Relaxed point defects in Ti2Nb3Ge3 (P3)

Each is one defect in a periodic cell, named by the atoms that it adds and removes. Nearby atoms may have rearranged, and its site needn't be the most stable one. Unless it was free, the lattice is the bulk crystal's, which may come from another functional.

One interstitial He atom (Ge6HeNb6Ti4), relaxed in LDA with the lattice free:
17
Lattice="0 0 5.2334 3.7697 6.5294 0 -11.3092 -6.5294 5.2334" pbc="T T T"
Ge -1.456 2.72 2.487
Ge 2.28 4.133 2.487
Nb -1.874 0.16 2.551
Nb 0.951 1.774 2.551
Nb -7.535 -4.201 3.832
Nb -3.765 -2.025 3.828
Ti -5.566 0.163 5.089
Ti -0.99 1.851 5.089
Ti 2.799 4.97 5.089
Ge -6.07 -2.342 5.158
Ge -2.887 0.13 5.158
He 0.004 0.152 5.156
Ge 1.431 2.667 5.158
Nb -7.535 -4.201 6.429
Ti -3.765 -2.025 6.424
Ge -4.581 0.132 7.72
Nb -6.603 -1.48 7.784
